Crystal record: Sr2Au10AlGa (P-4m2)

This crystal was modelled from CaAu5Ga (I-4m2; itself a constructed crystal) by replacing 50% of the Ga by Al in an ordered pattern, then replacing Ca by Sr.

Method
Structure relaxed by PBEsol in the program VASP. Also run on that structure: MVS (VASP). Relaxed separately: the machine-learned potential SevenNet-0.

Computing times, on virtual CPUs of a shared Intel Xeon server
Method | k-points | One run
PBEsol (VASP) | 6×4×4 | 46 s on 8 CPUs
MVS (VASP) | 6×4×4 | 4 min on 2 CPUs
r2SCAN (VASP) | 6×4×4 | 3 min on 4 CPUs
SevenNet-0 | n/a | under 1 s on 1 CPU
One run is the wall time to compute the 14-atom cell from scratch, at fixed geometry with those k-points, plus any analysis of its bands, orbitals and charges, which differs between methods.

A machine-learned potential finds that this structure, once disturbed, distorts and gains at least 8 meV per atom. Optical values are for the mean permittivity over polarisations, from direct transitions, broadened by 0.1 eV or more, and lack excitons, local fields and phonons. They have a k-mesh of their own (8×6×6), which can leave them a few per cent off. Free electrons have Gaussian fillings of 0.2 eV here, and an assumed damping of 0.1 eV. In tests on known metals, the reflectance of orange or red light was typically 5 points off, but up to 30 in coloured ones such as copper and gold. In tests on known crystals, the index and extinction at 193 nm were typically 0.1 off, and at times 0.6. MVS is the meta-GGA “made very simple”, a forerunner of SCAN.

Structure
The crystal is tetragonal (P-4m2). Its primitive cell in fractional coordinates:
a, b, c = 5.284, 7.128, 7.128 Å; α, β, γ = 90°, 90°, 90°
Sr 0.0022 0 0
Sr 0.4978 0.5 0.5
Al 0.75 0 0.5
Ga 0.25 0.5 0
Au 0.75 0.5 0
Au 0.25 0 0.5
Au 0.9976 0.3034 0.3055
Au 0.5024 0.8055 0.8034
Au 0.5024 0.1945 0.8034
Au 0.9976 0.6966 0.3055
Au 0.5024 0.1945 0.1966
Au 0.9976 0.6966 0.6945
Au 0.5024 0.8055 0.1966
Au 0.9976 0.3034 0.6945

Properties
Property | Method and value
Formation energy (eV/atom) | PBEsol gives −0.458, SevenNet-0 gives −0.452
Volume per atom (Å³) | PBEsol gives 19.18, SevenNet-0 gives 20.49
Reflectance at 589 nm (%) | PBEsol gives 63.1, MVS gives 69.3
Refractive index at 589 nm | PBEsol gives 2.35, MVS gives 1.90
Extinction coefficient at 193 nm | PBEsol gives 1.54, MVS gives 1.46

It has no band gap in PBEsol, and the states at the Fermi level are mainly Au d and Au p.

Stability
At 0 K, SevenNet-0 finds it unstable, with imaginary vibration at the zone centre (down to 28i cm⁻¹).